Relaxed structures: Fm-3m ErAs(100) on P63/mmc Ru(0001)

6 cells of ErAs(100) on 15 of Ru(0001), with [01-1] along [11-20]; the film is strained by −0.2% and −4.0% in the plane and +0.8% along its normal. The learned potential PET-MAD placed the film on the substrate, for up to three pairs of terminations. DFT then relaxed up to 6 Å on each side of the interface, with the rest of the substrate held and the rest of the film rigid, and the same atoms of each slab alone.

The strained slab of Fm-3m ErAs(100) alone (30 As and 30 Er atoms), relaxed in r2SCAN+rVV10:
60
Lattice="-8.0975 0 0 4.0488 -11.6877 0 0 0 25.6" pbc="T T F"
As -2.678 -7.86 6.97
As 1.371 -7.86 6.97
As -2.678 -3.964 6.97
As 1.371 -3.964 6.97
As -6.727 -0.068 6.97
As -2.678 -0.068 6.97
Er -0.654 -9.808 7.143
Er 3.395 -9.808 7.143
Er -4.703 -5.912 7.143
Er -0.654 -5.912 7.143
Er -4.703 -2.016 7.143
Er -0.654 -2.016 7.143
As -0.654 -9.808 9.94
As 3.395 -9.808 9.94
Er -2.678 -7.86 9.907
Er 1.371 -7.86 9.907
As -4.702 -5.912 9.94
As -0.654 -5.912 9.94
Er -2.678 -3.964 9.907
Er 1.371 -3.964 9.907
As -4.702 -2.016 9.94
As -0.654 -2.016 9.94
Er -6.727 -0.068 9.907
Er -2.678 -0.068 9.907
Er -0.654 -9.808 12.801
Er 3.395 -9.808 12.801
As -2.678 -7.86 12.801
As 1.371 -7.86 12.801
Er -4.702 -5.912 12.801
Er -0.654 -5.912 12.801
As -2.678 -3.964 12.801
As 1.371 -3.964 12.801
Er -4.702 -2.016 12.801
Er -0.654 -2.016 12.801
As -6.727 -0.068 12.801
As -2.678 -0.068 12.801
As -0.656 -9.806 15.703
As 3.393 -9.806 15.703
Er -2.678 -7.857 15.735
Er 1.371 -7.857 15.735
As -4.704 -5.91 15.703
As -0.656 -5.91 15.703
Er -2.678 -3.961 15.735
Er 1.371 -3.961 15.735
As -4.704 -2.014 15.703
As -0.656 -2.014 15.703
Er -6.726 -0.065 15.735
Er -2.678 -0.065 15.735
Er -0.655 -9.803 18.551
Er 3.394 -9.803 18.551
Er -4.704 -5.907 18.551
Er -0.655 -5.907 18.551
Er -4.704 -2.011 18.551
Er -0.655 -2.011 18.551
As -2.678 -7.856 18.712
As 1.371 -7.856 18.712
As -2.678 -3.96 18.712
As 1.371 -3.96 18.712
As -6.727 -0.064 18.712
As -2.678 -0.064 18.712
